Relaxed structures from a DFT study of gaseous PMe2Ph; name: dimethyl(phenyl)phosphine

They can include metastable forms and fragments. An ion may have rearranged or come apart. Learned potentials proposed many of the starting structures.

The neutral form of PMe2Ph (8 C, 11 H and 1 P atoms, singlet), relaxed in ωB97X-D3(BJ):
20
pbc="F F F"
P 1.302 1.258 0.057
C 1.806 0.574 1.692
H 2.448 1.305 2.208
H 0.937 0.339 2.325
H 2.394 -0.343 1.54
C 0.166 2.581 0.627
H 0.774 3.373 1.09
H -0.571 2.227 1.366
H -0.362 3.025 -0.23
C -1.252 0.069 -0.489
C -2.061 -0.988 -0.918
C -1.489 -2.193 -1.323
C -0.099 -2.337 -1.305
C 0.706 -1.277 -0.889
C 0.142 -0.063 -0.463
H -1.725 1.001 -0.173
H -3.148 -0.865 -0.933
H -2.123 -3.019 -1.657
H 0.361 -3.276 -1.626
H 1.795 -1.39 -0.898

The cation of PMe2Ph (8 C, 11 H and 1 P atoms, charge +1, doublet), relaxed in ωB97X-D3(BJ):
20
pbc="F F F"
P 0.961 1.189 0.255
C 2.245 0.658 1.392
H 2.827 1.538 1.701
H 1.785 0.189 2.277
H 2.92 -0.058 0.904
C 0.014 2.56 0.924
H 0.713 3.34 1.257
H -0.588 2.213 1.779
H -0.646 2.984 0.154
C -1.338 0.142 -0.818
C -2.105 -0.896 -1.33
C -1.576 -2.192 -1.396
C -0.275 -2.455 -0.95
C 0.504 -1.428 -0.436
C -0.03 -0.121 -0.349
H -1.756 1.15 -0.776
H -3.121 -0.7 -1.682
H -2.184 -3.004 -1.803
H 0.129 -3.469 -1.007
H 1.52 -1.641 -0.096

The neutral form of PMePh (7 C, 8 H and 1 P atoms, doublet), relaxed in ωB97X-D3(BJ):
16
pbc="F F F"
P 1.494 1.721 0.215
C 2.016 1.559 -1.538
H 2.444 0.565 -1.744
H 1.175 1.727 -2.23
H 2.788 2.316 -1.744
C -0.156 -0.445 -0.66
C -1.133 -1.412 -0.428
C -1.722 -1.533 0.834
C -1.33 -0.676 1.867
C -0.357 0.293 1.636
C 0.252 0.43 0.369
H 0.291 -0.371 -1.653
H -1.438 -2.079 -1.239
H -2.486 -2.295 1.012
H -1.787 -0.764 2.856
H -0.052 0.963 2.447

The cation of PMePh (7 C, 8 H and 1 P atoms, charge +1, singlet), relaxed in ωB97X-D3(BJ):
16
pbc="F F F"
P 1.447 1.632 0.198
C 2.039 1.577 -1.5
H 2.532 0.606 -1.687
H 1.21 1.683 -2.219
H 2.769 2.383 -1.659
C -0.189 -0.474 -0.715
C -1.16 -1.417 -0.452
C -1.721 -1.504 0.839
C -1.316 -0.655 1.875
C -0.338 0.295 1.627
C 0.247 0.406 0.325
H 0.245 -0.407 -1.715
H -1.498 -2.096 -1.239
H -2.493 -2.255 1.033
H -1.766 -0.741 2.867
H -0.006 0.969 2.423

The anion of PMePh (7 C, 8 H and 1 P atoms, charge -1, singlet), relaxed in ωB97X-D3(BJ):
16
pbc="F F F"
P 1.523 1.742 0.241
C 2.016 1.535 -1.55
H 2.444 0.541 -1.775
H 1.184 1.712 -2.257
H 2.796 2.286 -1.767
C -0.148 -0.421 -0.638
C -1.13 -1.391 -0.422
C -1.746 -1.544 0.824
C -1.342 -0.682 1.862
C -0.367 0.283 1.653
C 0.281 0.465 0.392
H 0.3 -0.345 -1.632
H -1.421 -2.044 -1.255
H -2.515 -2.306 0.987
H -1.803 -0.771 2.853
H -0.073 0.939 2.482
